Relaxed structures: Mg2LaTe3F

One point defect at a time was put into strained Mg2LaTe3F: F vacancy; Mg vacancy; La vacancy. The perfect cell has 28 atoms. Its lattice was held, and the atoms relaxed.

Mg2LaTe3F (P-6m2), under +1.6% of biaxial strain in the (0001) plane (on the ordered crystal's own axes), relaxed in PBEsol (VASP):
{"group": "P-6m2", "cell": {"a": 4.29, "c": 11.103}, "sites": [["F", "1b", 0, 0, 0.5], ["La", "1f", "2/3", "1/3", 0.5], ["Mg", "2g", 0, 0, 0.1519], ["Te", "1e", "2/3", "1/3", 0], ["Te", "2h", "1/3", "2/3", 0.2967]]}

A neutral F vacancy in Mg2LaTe3F (P-6m2), under +1.6% of biaxial strain in the (0001) plane (on the ordered crystal's own axes), 28-atom cell, spin-polarized, relaxed in PBEsol (VASP):
{"group": "P-6m2", "cell": {"a": 8.58, "c": 11.103}, "sites": [["F", "3k", 0.1658, 0.3316, 0.5], ["La", "1b", 0, 0, 0.5], ["La", "3k", 0.014, 0.507, 0.5], ["Mg", "2i", "2/3", "1/3", 0.1506], ["Mg", "6n", 0.1658, 0.3315, 0.1532], ["Te", "1a", 0, 0, 0], ["Te", "2h", "1/3", "2/3", 0.2916], ["Te", "3j", 0.5001, 0.0002, 0], ["Te", "6n", 0.3411, 0.1705, 0.3016]]}

A neutral Mg vacancy in Mg2LaTe3F (P-6m2), under +1.6% of biaxial strain in the (0001) plane (on the ordered crystal's own axes), 28-atom cell, relaxed in PBEsol (VASP):
{"group": "P3m1", "cell": {"a": 8.58, "c": 11.103}, "sites": [["F", "1a", 0, 0, 0.5003], ["F", "3d", 0.5006, 0.0012, 0.4998], ["La", "1b", "1/3", "2/3", 0.4969], ["La", "3d", 0.3313, 0.1657, 0.4968], ["Mg", "1a", 0, 0, 0.8661], ["Mg", "3d", 0.004, 0.502, 0.1538], ["Mg", "3d", 0.5039, 0.0078, 0.8472], ["Te", "1b", "1/3", "2/3", 0.9979], ["Te", "1c", "2/3", "1/3", 0.2952], ["Te", "1c", "2/3", "1/3", 0.6969], ["Te", "3d", 0.1657, 0.3313, 0.7054], ["Te", "3d", 0.1665, 0.333, 0.2951], ["Te", "3d", 0.3389, 0.1694, 0.0002]]}

A neutral La vacancy in Mg2LaTe3F (P-6m2), under +1.6% of biaxial strain in the (0001) plane (on the ordered crystal's own axes), 28-atom cell, relaxed in PBEsol (VASP):
{"group": "P-6m2", "cell": {"a": 8.58, "c": 11.103}, "sites": [["F", "1f", "2/3", "1/3", 0.5], ["F", "3k", 0.1895, 0.3789, 0.5], ["La", "3k", 0.0034, 0.5017, 0.5], ["Mg", "2i", "2/3", "1/3", 0.1553], ["Mg", "6n", 0.1643, 0.3287, 0.155], ["Te", "1a", 0, 0, 0], ["Te", "2h", "1/3", "2/3", 0.2803], ["Te", "3j", 0.5015, 0.0029, 0], ["Te", "6n", 0.3342, 0.1671, 0.2935]]}
